Relaxed structures: P21/m ZrTe3(001) on P63/mmc Ru(0001)

3 cells of ZrTe3(001) on 11 of Ru(0001), with [1-10] along [5-4-10]; the film is strained by +0.2% and −1.8% in the plane and +0.7% along its normal. The learned potential PET-MAD placed the film on the substrate, for up to three pairs of terminations. DFT then relaxed up to 6 Å on each side of the interface, with the rest of the substrate held and the rest of the film rigid, and the same atoms of each slab alone.

The interface (66 Ru, 36 Te and 12 Zr atoms), relaxed in r2SCAN+rVV10:
114
Lattice="-1.3496 7.0126 0 -9.4471 -2.3375 0 0 0 43.2" pbc="T T F"
Ru -9.446 -0.78 6.67
Ru -6.747 -0.78 6.67
Ru -4.048 -0.78 6.67
Ru -8.097 1.557 6.67
Ru -5.398 1.557 6.67
Ru -2.698 1.557 6.67
Ru -9.446 3.895 6.67
Ru -6.747 3.895 6.67
Ru -4.048 3.895 6.67
Ru -1.349 3.895 6.67
Ru -2.698 6.232 6.67
Ru -8.097 -1.558 8.723
Ru -9.447 0.78 8.723
Ru -6.748 0.779 8.723
Ru -4.049 0.78 8.723
Ru -1.349 0.779 8.723
Ru -8.097 3.117 8.723
Ru -5.398 3.117 8.723
Ru -2.699 3.117 8.723
Ru -6.748 5.455 8.723
Ru -4.049 5.455 8.723
Ru -1.349 5.455 8.723
Ru -9.448 -0.78 10.874
Ru -6.749 -0.78 10.874
Ru -4.049 -0.78 10.874
Ru -8.098 1.557 10.874
Ru -5.399 1.557 10.874
Ru -2.7 1.557 10.874
Ru -9.448 3.895 10.874
Ru -6.749 3.895 10.874
Ru -4.049 3.895 10.874
Ru -1.35 3.895 10.874
Ru -2.7 6.232 10.874
Ru -8.095 -1.554 12.999
Ru -9.448 0.769 13.017
Ru -6.737 0.771 13.003
Ru -4.051 0.778 13.025
Ru -1.347 0.774 13.016
Ru -8.093 3.114 13.015
Ru -5.387 3.105 13.011
Ru -2.708 3.117 13.014
Ru -4.046 5.441 13.019
Ru -6.746 5.453 13.025
Ru -1.357 5.456 13.006
Ru -9.458 -0.781 15.146
Ru -6.745 -0.784 15.138
Ru -8.103 1.548 15.137
Ru -9.454 3.908 15.11
Ru -6.735 3.887 15.137
Ru -1.349 3.895 15.126
Ru -4.048 -0.783 15.177
Ru -5.393 1.561 15.171
Ru -2.702 1.558 15.158
Ru -4.058 3.899 15.17
Ru -2.727 6.238 15.164
Ru -8.124 3.125 17.137
Ru -1.345 5.425 17.135
Ru -8.124 -1.568 17.171
Ru -9.426 0.799 17.201
Ru -6.78 0.781 17.167
Ru -1.328 0.784 17.209
Ru -5.434 3.12 17.227
Ru -2.7 3.1 17.205
Ru -6.768 5.433 17.227
Ru -4.047 5.466 17.246
Ru -4.057 0.769 17.258
Te -7.09 3.618 19.529
Te -9.354 -1.831 19.599
Te -4.542 -0.676 19.575
Te -8.067 0.887 19.601
Te -3.437 2.118 19.599
Te -2.22 4.793 19.568
Zr -6.929 -1.278 21.316
Zr -1.036 2.682 21.308
Zr -4.657 4.22 21.258
Te -2.179 -0.063 22.384
Te -5.784 1.49 22.38
Te -9.375 3.047 22.387
Te -8.704 -0.462 23.474
Te -2.865 3.447 23.453
Te -6.45 4.984 23.456
Zr -3.98 0.713 24.608
Zr -7.579 2.271 24.608
Zr -1.731 6.167 24.608
Te -6.327 0.183 26.285
Te -9.926 1.741 26.285
Te -4.078 5.637 26.285
Te -1.649 1.208 26.355
Te -5.247 2.766 26.355
Te -8.846 4.324 26.355
Te -8.705 -0.464 29.688
Te -2.857 3.431 29.688
Te -6.455 4.99 29.688
Te -4.041 0.566 29.757
Te -7.639 2.125 29.757
Te -1.791 6.021 29.757
Zr -6.384 0.034 31.435
Zr -9.983 1.593 31.435
Zr -4.135 5.488 31.435
Te -1.656 1.205 32.583
Te -5.254 2.764 32.583
Te -8.853 4.322 32.583
Te -4.587 -0.752 33.645
Te -8.185 0.806 33.645
Te -2.337 4.702 33.645
Zr -9.307 -1.917 34.8
Zr -3.459 1.978 34.8
Zr -7.058 3.537 34.8
Te -6.969 -1.422 36.526
Te -2.212 -0.11 36.476
Te -5.811 1.448 36.476
Te -1.121 2.474 36.526
Te -9.41 3.007 36.476
Te -4.72 4.032 36.526

The strained slab of P21/m ZrTe3(001) alone (36 Te and 12 Zr atoms), relaxed in r2SCAN+rVV10:
48
Lattice="-1.3496 7.0126 0 -9.4471 -2.3375 0 0 0 30.24" pbc="T T F"
Te -9.23 -1.751 6.618
Te -4.528 -0.736 6.64
Te -8.127 0.822 6.64
Te -3.382 2.146 6.618
Te -6.981 3.704 6.618
Te -2.279 4.718 6.64
Zr -6.882 -1.25 8.332
Zr -1.033 2.645 8.332
Zr -4.632 4.204 8.332
Te -2.155 -0.078 9.459
Te -5.754 1.48 9.459
Te -9.353 3.038 9.459
Te -8.683 -0.472 10.576
Te -2.834 3.424 10.576
Te -6.433 4.982 10.576
Zr -3.955 0.7 11.698
Zr -7.554 2.258 11.698
Zr -1.706 6.154 11.698
Te -6.302 0.17 13.376
Te -1.624 1.195 13.446
Te -9.901 1.728 13.376
Te -5.223 2.753 13.446
Te -8.822 4.311 13.446
Te -4.053 5.624 13.376
Te -8.68 -0.478 16.779
Te -4.016 0.553 16.848
Te -7.615 2.112 16.848
Te -2.832 3.418 16.779
Te -6.431 4.977 16.779
Te -1.766 6.008 16.848
Zr -6.359 0.021 18.526
Zr -9.958 1.58 18.526
Zr -4.11 5.475 18.526
Te -1.631 1.192 19.674
Te -5.23 2.751 19.674
Te -8.829 4.309 19.674
Te -4.562 -0.765 20.735
Te -8.161 0.793 20.735
Te -2.312 4.689 20.735
Zr -9.283 -1.931 21.891
Zr -3.434 1.965 21.891
Zr -7.033 3.524 21.891
Te -6.945 -1.435 23.616
Te -2.187 -0.123 23.566
Te -5.786 1.436 23.566
Te -1.097 2.461 23.616
Te -9.385 2.994 23.566
Te -4.695 4.019 23.616
